Relaxed surfaces of ZrRu2Si2 (I4/mmm)

Miller indices refer to the conventional cell with roughly a = 4.1 Å, c = 9.3 Å. A slab's termination, or an adsorbate's site, needn't be the most stable one. Unless it was free, the lattice is the bulk crystal's, which may come from another functional.

A (001) slab (8 Ru, 8 Si and 4 Zr atoms), relaxed in RPBE:
20
Lattice="5.8143 0 0 0 5.8143 0 0 0 24.4489" pbc="T T F"
Zr 0 0 8.086
Si 2.907 0 8.561
Si 0 2.907 8.561
Ru 1.484 1.484 9.816
Ru 4.33 1.484 9.816
Ru 1.484 4.33 9.816
Ru 4.33 4.33 9.816
Si 0 0 10.981
Si 2.907 2.907 11.117
Zr 2.907 0 12.224
Zr 0 2.907 12.224
Si 0 0 13.332
Si 2.907 2.907 13.468
Ru 1.423 1.423 14.633
Ru 4.391 1.423 14.633
Ru 1.423 4.391 14.633
Ru 4.391 4.391 14.633
Si 2.907 0 15.888
Si 0 2.907 15.888
Zr 2.907 2.907 16.363

A (001) slab with H added as an adsorbate (1 H, 8 Ru, 8 Si and 4 Zr atoms), relaxed in RPBE with the first 13 atoms held:
21
Lattice="5.8143 0 0 0 5.8143 0 0 0 24.4489" pbc="T T F"
Zr 0 0 6.836
Si 2.907 0 7.311
Si 0 2.907 7.311
Ru 1.484 1.484 8.566
Ru 4.33 1.484 8.566
Ru 1.484 4.33 8.566
Ru 4.33 4.33 8.566
Si 0 0 9.731
Si 2.907 2.907 9.867
Zr 2.907 0 10.974
Zr 0 2.907 10.974
Si 0 0 12.082
Si 2.907 2.907 12.218
Ru 1.442 1.414 13.354
Ru 4.388 1.432 13.407
Ru 1.442 4.401 13.354
Ru 4.388 4.382 13.407
Si 2.924 0 14.648
Si 0.02 2.907 14.604
Zr 2.773 2.907 15.138
H 0.678 2.907 16.081

A (001) slab with H added as an adsorbate (1 H, 8 Ru, 8 Si and 4 Zr atoms), relaxed in RPBE with the first 13 atoms held:
21
Lattice="5.8143 0 0 0 5.8143 0 0 0 24.4489" pbc="T T F"
Zr 0 0 6.836
Si 2.907 0 7.311
Si 0 2.907 7.311
Ru 1.484 1.484 8.566
Ru 4.33 1.484 8.566
Ru 1.484 4.33 8.566
Ru 4.33 4.33 8.566
Si 0 0 9.731
Si 2.907 2.907 9.867
Zr 2.907 0 10.974
Zr 0 2.907 10.974
Si 0 0 12.082
Si 2.907 2.907 12.218
Ru 1.437 1.42 13.393
Ru 4.378 1.42 13.393
Ru 1.437 4.394 13.393
Ru 4.378 4.394 13.393
Si 0 2.907 14.626
Si 2.907 0 14.674
Zr 2.907 2.907 15.114
H 0 2.907 16.183
